Relaxed point defects in Pr4TeO5 (P-3m1)

Each is one defect in a periodic cell, named by the atoms that it adds and removes. Nearby atoms may have rearranged, and its site needn't be the most stable one. Unless it was free, the lattice is the bulk crystal's, which may come from another functional.

O in place of one Pr atom (O36Pr27Te7, charge -5), relaxed in r2SCAN:
70
Lattice="-8.0151 -6.9413 0 -10.0188 3.4706 0 0 0 -13.5008" pbc="T T T"
O -4.036 0.039 -13.475
O -13.917 -3.461 -13.444
O -10.317 -3.205 -13.376
O -5.824 -3.226 -13.361
O -12.098 -0.073 -13.39
O -9.982 3.273 -13.448
Pr -7.992 -4.562 -12.242
Pr -8.011 2.344 -12.157
Pr -12.006 -4.538 -12.136
Pr -10.105 -1.151 -12.09
Pr -14.039 -1.088 -12.106
Pr -5.991 -1.13 -12.092
Pr -1.978 -1.122 -12.137
O -9.964 -5.732 -11.568
O -16.067 -2.273 -11.555
O -8.038 -2.302 -11.516
O -10.005 1.173 -11.479
O -6.008 1.202 -11.485
O -12.083 -2.258 -11.356
O -3.958 -2.245 -11.417
O -8.004 2.361 -9.755
O -12.004 -4.61 -9.727
O -8.013 -4.584 -9.737
O -14.074 -1.105 -9.703
O -10.024 -1.134 -9.691
O -6.027 -1.123 -9.711
O -1.972 -1.102 -9.738
Pr -9.992 -5.744 -9.134
Pr -16.062 -2.264 -9.12
Pr -8.029 -2.304 -9.1
Pr -4.011 -2.277 -9.071
Pr -10.006 1.205 -9.109
Pr -6.002 1.195 -9.13
Pr -12.038 -2.288 -9.04
Te -8.016 -6.87 -6.86
Te -14.085 -3.446 -6.851
Te -9.998 -3.495 -6.834
Te -6.037 -3.457 -6.818
Te -8.003 0.034 -6.838
Te -3.986 0.038 -6.841
Te -11.984 0.052 -6.826
Pr -12.109 -4.567 -4.504
Pr -9.968 -1.238 -4.481
Pr -13.985 -1.074 -4.506
Pr -5.996 -1.13 -4.484
Pr -1.857 -1.06 -4.408
Pr -8.15 2.395 -4.428
O -10.486 -5.928 -3.852
O -15.613 -2.444 -3.894
O -12.029 -2.262 -3.879
O -3.986 -2.261 -3.88
O -10.01 0.978 -3.932
O -6.035 1.183 -3.888
O -7.971 -2.032 -3.748
O -0.009 -0.003 -2.924
O -11.999 -4.544 -2.055
O -5.96 -1.105 -2.073
O -14.079 -1.118 -2.039
O -10.074 -1.107 -2.024
O -7.858 2.215 -1.951
O -2.111 -1.284 -1.909
Pr -9.882 -5.872 -1.674
Pr -16.231 -2.395 -1.717
Pr -9.994 1.316 -1.567
Pr -12.063 -2.268 -1.465
Pr -4.076 -2.346 -1.463
Pr -8.032 -2.116 -1.463
Pr -5.884 1.166 -1.479
O -8.054 -4.453 -1.22
O -7.937 -0.036 -0.002

O in place of one Pr atom (O36Pr27Te7, charge -2, atomic moments summing to 0.6 μB), loosely relaxed in r2SCAN:
70
Lattice="-8.0151 -6.9413 0 -10.0188 3.4706 0 0 0 -13.5008" pbc="T T T"
O -10.278 -3.365 -13.386
O -5.788 -3.309 -13.374
O -11.993 0.011 -13.397
O -9.976 3.144 -13.394
Pr -8.013 -4.632 -12.18
Pr -12.007 -4.628 -12.06
Pr -6.009 -1.19 -12.072
Pr -14.065 -1.085 -12.06
Pr -10.065 -1.205 -12.046
Pr -1.911 -1.195 -12.043
Pr -8.04 2.287 -12.045
O -9.991 -5.791 -11.51
O -8.026 -2.355 -11.541
O -16.047 -2.317 -11.507
O -6.003 1.143 -11.46
O -12.106 -2.311 -11.417
O -3.96 -2.262 -11.403
O -9.987 1.088 -11.341
O -8.009 -4.654 -9.731
O -12.002 -4.64 -9.67
O -6.032 -1.17 -9.678
O -14.074 -1.121 -9.664
O -10.044 -1.209 -9.649
O -1.962 -1.144 -9.644
O -8 2.319 -9.646
Pr -9.978 -5.785 -9.068
Pr -16.06 -2.313 -9.074
Pr -12.06 -2.305 -9.078
Pr -8.028 -2.339 -9.071
Pr -4.003 -2.272 -9.069
Pr -6.004 1.144 -9.069
Pr -10.008 1.145 -8.989
O -7.974 -3.597 -7.094
Te -7.979 -6.876 -6.751
Te -13.95 -3.492 -6.762
Te -8.033 -0.057 -6.761
Te -12.135 -0.02 -6.752
Te -4.01 -0.015 -6.764
Te -10.118 -3.517 -6.71
Te -5.919 -3.53 -6.699
Pr -12.025 -4.678 -4.354
Pr -10.007 -1.196 -4.386
Pr -6.021 -1.187 -4.388
Pr -1.982 -1.134 -4.422
Pr -8.032 2.315 -4.43
Pr -14.032 -1.203 -4.321
O -12.027 -2.341 -3.782
O -3.994 -2.326 -3.801
O -10.025 1.12 -3.833
O -6.024 1.131 -3.807
O -10.253 -5.928 -3.704
O -15.788 -2.481 -3.698
O -8.014 -2.091 -3.725
O -12.067 -4.619 -1.968
O -10.061 -1.202 -1.98
O -5.977 -1.163 -1.985
O -1.959 -1.201 -1.995
O -8.038 2.234 -2.023
O -14.019 -1.127 -1.925
Pr -10.077 -5.835 -1.439
Pr -15.989 -2.401 -1.433
Pr -12.036 -2.339 -1.379
Pr -8.01 -2.285 -1.449
Pr -3.988 -2.286 -1.402
Pr -10.011 1.114 -1.419
Pr -6.032 1.144 -1.41
O -8.014 -4.656 -1.216
O -14.104 -3.514 -0.029
O -8.009 -0.047 -0.005
O -3.972 0.017 -0.03

Te in place of one Pr atom (O35Pr27Te8, charge +1), loosely relaxed in r2SCAN:
70
Lattice="-8.0151 -6.9413 0 -10.0188 3.4706 0 0 0 -13.5008" pbc="T T T"
O -14.063 -3.486 -13.46
O -4.063 -0.005 -13.479
O -8.001 -0.006 -13.426
Pr -12.042 -4.668 -12.06
Pr -14.043 -1.199 -12.092
Pr -9.986 -1.093 -12.067
Pr -6.059 -1.141 -12.057
Pr -2.035 -1.149 -12.081
Pr -7.986 2.326 -12.055
Pr -8.021 -4.63 -12.038
O -12.003 -2.319 -11.524
O -4.035 -2.34 -11.509
O -10.024 1.205 -11.46
O -10.046 -5.795 -11.432
O -16.023 -2.315 -11.422
O -8.039 -2.303 -11.41
O -6.011 1.159 -11.415
O -12.016 -4.606 -9.655
O -14.015 -1.165 -9.687
O -6.018 -1.176 -9.653
O -2.036 -1.166 -9.675
O -10.034 -1.13 -9.666
O -8.025 -4.626 -9.606
O -8.025 2.319 -9.647
Pr -10.036 -5.795 -9.056
Pr -12.036 -2.296 -9.114
Pr -8.027 -2.301 -9.054
Pr -4.009 -2.313 -9.109
Pr -10.03 1.17 -9.059
Pr -16.028 -2.327 -9.046
Pr -6.018 1.159 -9.022
Te -13.975 -3.46 -6.762
Te -12.048 -0.003 -6.766
Te -4.019 -0.042 -6.759
Te -8.014 -6.87 -6.679
Te -8.056 0.011 -6.748
Te -9.986 -3.518 -6.62
Te -6.071 -3.517 -6.624
Te -8.052 -4.478 -4.595
Pr -12.054 -4.622 -4.404
Pr -14.017 -1.146 -4.397
Pr -10.047 -1.131 -4.426
Pr -6.004 -1.143 -4.433
Pr -2.006 -1.127 -4.436
Pr -8.022 2.326 -4.425
O -10.083 -5.776 -3.865
O -8.036 -2.412 -3.917
O -15.888 -2.376 -3.823
O -12.02 -2.295 -3.8
O -4.012 -2.288 -3.816
O -6.022 1.149 -3.82
O -10.043 1.159 -3.824
O -8.005 -4.626 -2.381
O -12.043 -4.607 -1.998
O -9.992 -1.158 -2.039
O -6.045 -1.169 -2.05
O -14.007 -1.128 -1.964
O -2.015 -1.139 -2.029
O -8.035 2.293 -2.011
Pr -9.972 -5.741 -1.495
Pr -8.016 -2.395 -1.457
Pr -16.061 -2.311 -1.49
Pr -12.011 -2.296 -1.426
Pr -4.006 -2.273 -1.441
Pr -6.025 1.149 -1.433
Pr -10.043 1.157 -1.445
O -8.042 -6.792 -0.062
O -9.855 -3.55 -0.087
O -6.186 -3.535 -0.043
O -11.96 0.043 -0.008

Te in place of one Pr atom (O35Pr27Te8, charge -1), relaxed in r2SCAN:
70
Lattice="-8.0151 -6.9413 0 -10.0188 3.4706 0 0 0 -13.5008" pbc="T T T"
O -10.108 -3.429 -13.468
O -11.939 0.027 -13.453
Pr -5.897 -1.16 -12.082
Pr -1.937 -1.23 -12.075
Pr -14.082 -1.073 -12.061
Pr -8.071 2.29 -12.06
Pr -12.176 -4.565 -12.041
Pr -10.134 -1.09 -12.024
Te -8.907 -4.115 -11.749
O -10.16 -5.883 -11.602
O -7.979 -2.162 -11.582
O -15.826 -2.437 -11.492
O -12.112 -2.265 -11.451
O -3.951 -2.281 -11.371
O -10.024 1.131 -11.351
O -6.046 1.149 -11.439
O -12.086 -4.633 -9.654
O -8.006 -4.636 -9.669
O -6.018 -1.173 -9.65
O -14.026 -1.106 -9.641
O -10.039 -1.139 -9.633
O -1.98 -1.113 -9.637
O -8.042 2.282 -9.637
Pr -16.022 -2.32 -9.172
Pr -10.054 -5.768 -9.072
Pr -12.04 -2.312 -9.055
Pr -8.029 -2.298 -9.068
Pr -3.999 -2.296 -9.012
Pr -6.052 1.141 -9.04
Pr -10.032 1.173 -8.984
Te -8.014 -6.893 -6.751
Te -14.031 -3.46 -6.753
Te -10.014 -3.478 -6.754
Te -6.031 -3.496 -6.769
Te -3.985 0.029 -6.752
Te -12.026 -0.023 -6.725
Te -8.03 -0.02 -6.739
Pr -6.013 -1.162 -4.486
Pr -1.979 -1.166 -4.464
Pr -7.997 2.335 -4.461
Pr -11.991 -4.642 -4.436
Pr -8.004 -4.625 -4.414
Pr -14.041 -1.17 -4.433
Pr -10.006 -1.191 -4.417
O -4.01 -2.326 -3.892
O -9.985 1.128 -3.877
O -5.987 1.171 -3.87
O -9.981 -5.796 -3.818
O -16.042 -2.296 -3.797
O -12.035 -2.334 -3.834
O -8.001 -2.335 -3.817
O -1.981 -1.155 -2.106
O -6.032 -1.147 -2.14
O -7.975 2.361 -2.102
O -11.945 -4.661 -2.047
O -7.999 -4.639 -1.998
O -14.028 -1.193 -2.029
O -10.001 -1.25 -2.036
Pr -12.046 -2.352 -1.455
Pr -4.025 -2.277 -1.493
Pr -9.961 1.133 -1.477
Pr -6.003 1.155 -1.471
Pr -9.962 -5.851 -1.396
Pr -16.057 -2.323 -1.363
Pr -7.946 -2.309 -1.387
O -13.929 -3.573 -0.081
O -5.726 -3.219 -0.069
O -4.095 -0.083 -0.082
O -8.013 0.06 -0.111
O -10.018 3.106 -0.088

Te in place of one Pr atom (O35Pr27Te8, charge -3), loosely relaxed in r2SCAN:
70
Lattice="-8.0151 -6.9413 0 -10.0188 3.4706 0 0 0 -13.5008" pbc="T T T"
O -14.156 -3.391 -13.489
O -11.985 0.036 -13.48
O -10.228 -3.352 -13.359
O -5.836 -3.354 -13.397
O -9.921 3.16 -13.372
Pr -8.004 -4.603 -12.268
Pr -11.963 -4.589 -12.112
Pr -10.01 -1.242 -12.077
Pr -5.975 -1.204 -12.146
Pr -1.874 -1.202 -12.095
Pr -14.081 -1.099 -12.114
Pr -8 2.358 -12.091
O -9.961 -5.785 -11.545
O -16.07 -2.273 -11.487
O -12.086 -2.282 -11.45
O -7.975 -2.344 -11.503
O -3.938 -2.269 -11.452
O -5.958 1.149 -11.549
O -9.934 1.047 -11.413
O -11.944 -4.604 -9.71
O -8.01 -4.613 -9.696
O -10.003 -1.295 -9.652
O -5.985 -1.159 -9.747
O -1.913 -1.164 -9.715
O -14.028 -1.139 -9.707
O -7.954 2.335 -9.717
Pr -5.973 1.152 -9.15
Pr -9.943 -5.817 -9.15
Pr -16.044 -2.287 -9.074
Pr -12.067 -2.3 -9.12
Pr -7.939 -2.341 -9.093
Pr -3.972 -2.297 -9.088
Pr -9.945 1.108 -9.063
Te -3.911 0.063 -6.885
Te -10 3.446 -6.884
Te -13.986 -3.498 -6.832
Te -5.978 -3.447 -6.807
Te -11.986 -0.039 -6.82
Te -7.936 -0.016 -6.848
Te -9.877 -3.58 -6.567
Pr -14.061 -1.198 -4.479
Pr -2.025 -1.119 -4.488
Pr -8.08 2.311 -4.482
Pr -12.086 -4.601 -4.406
Pr -9.981 -1.137 -4.426
Pr -5.76 -0.992 -4.427
Te -8.747 -4.523 -4.179
O -3.893 -2.438 -3.887
O -10.057 1.154 -3.86
O -6.102 1.293 -3.863
O -15.76 -2.51 -3.757
O -12.061 -2.258 -3.824
O -7.864 -1.43 -3.721
O -3.524 0.309 -3.465
O -10.053 -1.189 -2.01
O -5.859 -1.161 -1.965
O -1.836 -1.176 -2.029
O -14.045 -1.096 -1.992
O -8.016 2.245 -2.018
O -12.119 -4.484 -1.925
Pr -7.962 -2.226 -1.583
Pr -10.234 -5.858 -1.527
Pr -15.987 -2.376 -1.496
Pr -3.883 -2.266 -1.509
Pr -6.002 1.139 -1.502
Pr -12.049 -2.233 -1.44
Pr -9.956 1.11 -1.445
O -8.05 -4.683 -1.298
O -7.958 -0.149 -0.088
O -3.865 0.043 -0.056

Te in place of one Pr atom (O35Pr27Te8, charge -5), loosely relaxed in r2SCAN:
70
Lattice="-8.0151 -6.9413 0 -10.0188 3.4706 0 0 0 -13.5008" pbc="T T T"
O -10.278 -3.279 -13.4
O -5.665 -3.248 -13.388
O -11.941 0.009 -13.418
O -9.932 3.127 -13.399
Pr -7.978 -4.594 -12.171
Pr -12.016 -4.54 -12.14
Pr -10.003 -1.194 -12.092
Pr -5.949 -1.183 -12.139
Pr -1.873 -1.207 -12.096
Pr -14.027 -1.052 -12.102
Pr -8 2.363 -12.123
O -9.979 -5.756 -11.614
O -5.99 1.169 -11.563
O -16.031 -2.266 -11.509
O -7.966 -2.34 -11.494
O -12.072 -2.276 -11.436
O -3.913 -2.242 -11.405
O -9.936 1.108 -11.417
O -12.002 -4.617 -9.773
O -7.987 -4.617 -9.674
O -9.994 -1.185 -9.71
O -14.044 -1.092 -9.7
O -5.978 -1.128 -9.731
O -1.919 -1.129 -9.722
O -7.947 2.352 -9.74
Pr -5.979 1.17 -9.162
Pr -9.966 -5.754 -9.14
Pr -16.023 -2.276 -9.064
Pr -12.026 -2.286 -9.09
Pr -7.988 -2.326 -9.069
Pr -3.978 -2.277 -9.057
Pr -9.955 1.156 -9.075
Te -18.029 -3.468 -6.912
Te -10.043 -3.445 -6.933
Te -3.921 0.076 -6.865
Te -14.002 -3.501 -6.832
Te -6.011 -3.447 -6.792
Te -7.933 0.007 -6.847
Te -11.979 0.052 -6.813
Pr -13.991 -1.201 -4.498
Pr -9.95 -1.205 -4.504
Pr -8.099 2.353 -4.492
Pr -11.98 -4.675 -4.424
Pr -2.036 -1.063 -4.41
Pr -5.794 -1.028 -4.441
Te -8.811 -5.004 -4
O -3.929 -2.454 -3.899
O -12.01 -2.311 -3.864
O -10.046 1.117 -3.872
O -6.126 1.292 -3.921
O -7.885 -1.723 -3.8
O -15.629 -2.524 -3.745
O -3.733 0.187 -3.338
O -10.047 -1.189 -2.085
O -5.972 -1.177 -1.998
O -14.004 -1.082 -1.993
O -7.989 2.246 -2.009
O -12.05 -4.498 -1.913
O -1.862 -1.198 -1.943
Pr -8.016 -2.281 -1.581
Pr -5.914 1.119 -1.582
Pr -15.963 -2.363 -1.506
Pr -12.022 -2.241 -1.468
Pr -3.953 -2.213 -1.53
Pr -9.939 1.104 -1.472
Pr -10.134 -5.846 -1.383
O -7.934 -4.615 -0.977
O -8.051 -0.167 -0.064
O -14.113 -3.392 -0.005
O -4.002 -0.005 -0.048

Pr in place of one O atom (O34Pr29Te7, charge +1, atomic moments summing to 0.9 μB), loosely relaxed in r2SCAN:
70
Lattice="-8.0151 -6.9413 0 -10.0188 3.4706 0 0 0 -13.5008" pbc="T T T"
Pr -10.049 -1.125 -12.154
Pr -12.058 -4.608 -12.126
Pr -14.005 -1.155 -12.149
Pr -2.015 -1.178 -12.147
Pr -5.973 -1.131 -12.135
Pr -8.01 2.27 -12.129
Pr -8.014 -4.623 -12.019
O -4.019 -2.336 -11.553
O -10.055 -5.8 -11.533
O -15.999 -2.342 -11.538
O -12.006 -2.312 -11.547
O -8.014 -2.261 -11.549
O -10.03 1.184 -11.542
O -6.009 1.157 -11.51
O -13.935 -1.18 -9.766
O -2.076 -1.228 -9.762
O -10.058 -1.054 -9.772
O -12.107 -4.602 -9.735
O -5.949 -1.093 -9.745
O -7.995 2.231 -9.741
Pr -10.275 -5.928 -9.205
Pr -15.782 -2.467 -9.206
Pr -8.017 -2.007 -9.233
Pr -4.039 -2.371 -9.15
Pr -11.965 -2.306 -9.148
Pr -10.054 1.216 -9.145
Pr -6.01 1.156 -9.067
Pr -8.013 -4.603 -7.837
Te -12.031 0.008 -6.758
Te -14.012 -3.472 -6.726
Te -5.75 -3.361 -6.656
Te -10.268 -3.336 -6.652
Te -8.033 0.015 -6.724
Te -4.017 -0.014 -6.726
Te -10.005 3.227 -6.646
Pr -12.034 -4.658 -4.369
Pr -13.991 -1.191 -4.363
Pr -2.041 -1.173 -4.376
Pr -10.011 -1.117 -4.368
Pr -6.028 -1.14 -4.37
Pr -7.987 2.315 -4.37
Pr -8.013 -4.628 -4.328
O -10.006 -5.793 -3.797
O -16.029 -2.303 -3.791
O -11.997 -2.329 -3.786
O -8.025 -2.323 -3.795
O -4.027 -2.335 -3.79
O -10.02 1.181 -3.791
O -6.012 1.151 -3.78
O -12.014 -4.644 -2
O -8.016 -4.628 -2.026
O -14.012 -1.175 -1.98
O -6.023 -1.164 -1.995
O -2.027 -1.164 -1.995
O -10.01 -1.138 -1.99
O -8.01 2.328 -2
Pr -10.003 -5.786 -1.39
Pr -16.044 -2.304 -1.388
Pr -12.001 -2.336 -1.417
Pr -8.019 -2.331 -1.386
Pr -4.024 -2.322 -1.422
Pr -10.014 1.18 -1.422
Pr -6.012 1.157 -1.401
O -8.035 -6.916 -0.036
O -13.993 -3.502 -0.018
O -9.998 -3.472 -0.032
O -6.039 -3.501 -0.026
O -12.012 -0.001 0.001
O -8.01 0.048 -0.019
O -4.036 -0.015 -0.015

Pr in place of one O atom (O34Pr29Te7, charge +3), loosely relaxed in r2SCAN:
70
Lattice="-8.0151 -6.9413 0 -10.0188 3.4706 0 0 0 -13.5008" pbc="T T T"
O -13.889 -3.63 -13.434
O -4.197 -0.018 -13.408
O -7.961 0.179 -13.402
O -12.022 0.02 -13.232
Pr -8.006 -4.624 -12.202
Pr -2.118 -1.272 -11.986
Pr -13.869 -1.175 -11.995
Pr -10.079 -0.988 -11.984
Pr -12.113 -4.679 -11.918
Pr -6.002 -1.058 -11.917
Pr -7.93 2.247 -11.91
O -15.974 -2.337 -11.669
O -8.041 -2.259 -11.657
O -10.047 -5.816 -11.641
O -11.925 -2.376 -11.477
O -4.111 -2.363 -11.452
O -10.019 1.284 -11.45
O -6.01 1.155 -11.256
O -8.007 -4.628 -9.752
O -13.993 -1.174 -9.682
O -2.042 -1.171 -9.671
O -10.024 -1.12 -9.676
O -12.016 -4.645 -9.598
O -6.033 -1.149 -9.596
O -8.003 2.323 -9.591
Pr -9.992 -5.784 -9.082
Pr -16.043 -2.294 -9.084
Pr -8.028 -2.341 -9.085
Pr -12.028 -2.312 -9.017
Pr -4.007 -2.318 -9.007
Pr -10.026 1.155 -9.003
Pr -6.01 1.157 -8.85
Te -10.148 -3.384 -6.853
Te -5.883 -3.415 -6.842
Te -10.02 3.326 -6.841
Te -14.06 -3.424 -6.669
Te -12.031 -0.005 -6.678
Te -8.043 -0.038 -6.677
Te -3.965 0.001 -6.667
Pr -8.026 -4.634 -5.18
Pr -11.981 -4.631 -4.42
Pr -14.059 -1.188 -4.357
Pr -9.984 -1.159 -4.366
Pr -6.065 -1.197 -4.403
Pr -2.019 -1.127 -4.368
Pr -8.028 2.362 -4.403
O -4.044 -2.364 -3.791
O -11.954 -2.312 -3.788
O -5.983 1.134 -3.846
O -10.045 1.217 -3.777
O -9.729 -5.671 -3.6
O -8.084 -2.616 -3.604
O -16.276 -2.163 -3.602
Pr -7.957 -4.61 -2.261
O -12.05 -4.664 -2.041
O -6.031 -1.1 -2.014
O -7.989 2.283 -2.003
O -2.167 -1.257 -1.936
O -13.857 -1.241 -1.904
O -10.032 -0.98 -1.91
Pr -11.847 -2.397 -1.459
Pr -4.176 -2.441 -1.455
Pr -6.007 1.166 -1.479
Pr -10.068 1.34 -1.449
Pr -10.436 -6.045 -1.142
Pr -15.579 -2.569 -1.108
Pr -8.027 -1.804 -1.103
O -8.037 -6.502 -0.493
O -9.618 -3.69 -0.508
O -6.332 -3.668 -0.428

Pr in place of one O atom (O34Pr29Te7, charge +5), loosely relaxed in r2SCAN:
70
Lattice="-8.0151 -6.9413 0 -10.0188 3.4706 0 0 0 -13.5008" pbc="T T T"
O -13.876 -3.626 -13.4
O -4.214 -0.051 -13.393
O -7.954 0.207 -13.392
O -12.026 0.009 -13.237
Pr -8.014 -4.626 -12.191
Pr -2.14 -1.295 -11.967
Pr -13.839 -1.202 -11.972
Pr -10.073 -0.965 -11.971
Pr -12.129 -4.675 -11.885
Pr -5.999 -1.037 -11.884
Pr -7.919 2.246 -11.888
O -10.047 -5.822 -11.712
O -15.982 -2.319 -11.719
O -8.035 -2.265 -11.717
O -11.9 -2.378 -11.454
O -4.127 -2.386 -11.449
O -10.023 1.298 -11.448
O -6.01 1.16 -11.215
O -8.013 -4.625 -9.748
O -13.999 -1.189 -9.667
O -2.047 -1.166 -9.661
O -10.008 -1.117 -9.666
O -12.002 -4.646 -9.572
O -6.039 -1.163 -9.571
O -8.008 2.34 -9.574
Pr -9.997 -5.791 -9.085
Pr -16.036 -2.295 -9.085
Pr -8.034 -2.329 -9.086
Pr -12.026 -2.308 -9.001
Pr -4.003 -2.319 -9.002
Pr -10.024 1.152 -9.002
Pr -6.013 1.158 -8.815
Te -10.147 -3.388 -6.835
Te -5.875 -3.402 -6.836
Te -10.025 3.316 -6.839
Te -14.044 -3.421 -6.652
Te -12.022 -0.003 -6.656
Te -8.05 -0.036 -6.658
Te -3.963 -0.008 -6.662
Pr -8.016 -4.629 -5.266
Pr -11.98 -4.651 -4.403
Pr -14.028 -1.184 -4.358
Pr -6.048 -1.179 -4.401
Pr -9.994 -1.145 -4.354
Pr -2.026 -1.141 -4.36
Pr -8.018 2.359 -4.399
O -4.066 -2.369 -3.775
O -11.946 -2.34 -3.775
O -10.038 1.23 -3.773
O -6.012 1.157 -3.829
O -9.734 -5.674 -3.616
O -8.063 -2.616 -3.614
O -16.267 -2.123 -3.615
Pr -8.016 -4.628 -2.277
O -12.054 -4.669 -2.022
O -6.028 -1.112 -2.018
O -7.969 2.304 -2.018
O -13.861 -1.257 -1.927
O -2.174 -1.247 -1.935
O -10.015 -0.967 -1.92
Pr -6.012 1.157 -1.451
Pr -11.839 -2.385 -1.447
Pr -4.153 -2.441 -1.448
Pr -10.057 1.349 -1.447
Pr -10.469 -6.054 -1.079
Pr -15.573 -2.57 -1.081
Pr -8.02 -1.79 -1.076
O -8.034 -6.433 -0.62
O -9.563 -3.717 -0.626
O -6.451 -3.743 -0.618

Pr in place of one O atom (O34Pr29Te7, charge -1), loosely relaxed in r2SCAN:
70
Lattice="-8.0151 -6.9413 0 -10.0188 3.4706 0 0 0 -13.5008" pbc="T T T"
O -12.02 0.001 -13.497
Pr -12.059 -4.587 -12.113
Pr -13.993 -1.152 -12.118
Pr -2.023 -1.199 -12.121
Pr -10.056 -1.12 -12.125
Pr -5.954 -1.148 -12.111
Pr -8.027 2.262 -12.114
Pr -8.016 -4.618 -11.897
O -10.089 -5.824 -11.614
O -15.971 -2.356 -11.608
O -8.019 -2.224 -11.612
O -11.997 -2.309 -11.524
O -4.019 -2.349 -11.518
O -10.041 1.189 -11.519
O -6.008 1.154 -11.53
O -12.134 -4.606 -9.732
O -13.884 -1.213 -9.744
O -2.126 -1.25 -9.744
O -5.927 -1.068 -9.732
O -10.057 -0.998 -9.75
O -7.973 2.206 -9.734
Pr -10.248 -5.919 -9.22
Pr -15.803 -2.454 -9.21
Pr -8.029 -2.029 -9.224
Pr -4.088 -2.419 -9.099
Pr -11.905 -2.329 -9.105
Pr -6.008 1.152 -9.059
Pr -10.072 1.283 -9.109
Pr -8.012 -4.61 -8.088
Te -14.008 -3.466 -6.719
Te -12.025 0.006 -6.744
Te -8.03 0.014 -6.716
Te -4.009 -0.016 -6.718
Te -10.174 -3.383 -6.611
Te -5.848 -3.395 -6.607
Te -10.021 3.31 -6.608
Pr -12.019 -4.659 -4.381
Pr -14.002 -1.181 -4.377
Pr -2.032 -1.164 -4.384
Pr -10.009 -1.127 -4.381
Pr -6.036 -1.144 -4.387
Pr -7.987 2.33 -4.389
Pr -8.013 -4.625 -4.342
O -10.002 -5.795 -3.776
O -16.028 -2.297 -3.774
O -12.002 -2.334 -3.795
O -8.032 -2.321 -3.777
O -4.03 -2.327 -3.8
O -10.014 1.183 -3.801
O -6.008 1.154 -3.792
O -12.005 -4.659 -2.005
O -8.014 -4.627 -2.004
O -14.014 -1.176 -1.997
O -6.046 -1.161 -2.015
O -2.025 -1.16 -2.004
O -10.012 -1.141 -2.001
O -7.996 2.341 -2.018
Pr -9.988 -5.788 -1.358
Pr -16.044 -2.296 -1.358
Pr -12.003 -2.342 -1.424
Pr -8.028 -2.335 -1.358
Pr -4.039 -2.317 -1.428
Pr -10.003 1.19 -1.43
Pr -6.013 1.152 -1.411
O -10.065 -3.435 -0.051
O -10.024 3.407 -0.067
O -13.961 -3.497 -0.038
O -5.962 -3.447 -0.049
O -4.066 -0.065 -0.043
O -8.032 0.081 -0.047

Pr in place of one O atom (O34Pr29Te7, charge -3), loosely relaxed in r2SCAN:
70
Lattice="-8.0151 -6.9413 0 -10.0188 3.4706 0 0 0 -13.5008" pbc="T T T"
O -11.992 -0.017 -13.497
Pr -12.039 -4.602 -12.121
Pr -13.991 -1.164 -12.125
Pr -2.016 -1.229 -12.123
Pr -10.034 -1.106 -12.069
Pr -5.966 -1.129 -12.074
Pr -8.02 2.245 -12.084
Pr -8.024 -4.616 -11.873
O -10.079 -5.856 -11.665
O -8.014 -2.264 -11.69
O -15.982 -2.331 -11.647
O -12.013 -2.336 -11.551
O -5.983 1.179 -11.581
O -3.999 -2.371 -11.549
O -10.053 1.205 -11.531
O -12.136 -4.672 -9.763
O -2.079 -1.281 -9.764
O -13.878 -1.23 -9.759
O -10.212 -1.053 -9.72
O -5.758 -1.105 -9.727
O -7.925 2.391 -9.738
Pr -8.01 -1.838 -9.269
Pr -10.255 -5.97 -9.238
Pr -15.835 -2.366 -9.186
Pr -11.94 -2.414 -9.114
Pr -4.013 -2.443 -9.103
Pr -6.112 1.102 -9.097
Pr -9.926 1.221 -9.127
Pr -8.077 -4.536 -8.172
Te -14.03 -3.471 -6.698
Te -12.011 0.006 -6.711
Te -8.037 0.032 -6.657
Te -4.018 -0.003 -6.694
Te -10.193 -3.367 -6.571
Te -5.872 -3.383 -6.627
Te -10.025 3.348 -6.617
Pr -12.026 -4.651 -4.364
Pr -8.015 -4.634 -4.351
Pr -14.004 -1.172 -4.37
Pr -2.031 -1.161 -4.378
Pr -10.004 -1.124 -4.361
Pr -6.049 -1.139 -4.384
Pr -7.997 2.337 -4.392
O -10.005 -5.792 -3.755
O -16.03 -2.284 -3.753
O -12.014 -2.334 -3.768
O -8.03 -2.341 -3.759
O -4.04 -2.324 -3.785
O -10.039 1.18 -3.775
O -6.007 1.155 -3.775
O -12.003 -4.666 -1.991
O -8.019 -4.636 -1.986
O -14.011 -1.171 -1.988
O -10.002 -1.155 -1.995
O -6.059 -1.158 -2.014
O -2.037 -1.16 -1.99
O -7.994 2.345 -2.028
Pr -11.993 -2.34 -1.397
Pr -4.065 -2.312 -1.411
Pr -9.996 1.187 -1.408
Pr -6.022 1.154 -1.391
Pr -9.986 -5.795 -1.343
Pr -16.043 -2.303 -1.338
Pr -8.03 -2.345 -1.328
O -13.969 -3.495 -0.066
O -10.088 -3.44 -0.076
O -5.933 -3.433 -0.085
O -4.094 -0.071 -0.056
O -8.041 0.099 -0.071
O -10.007 3.358 -0.099
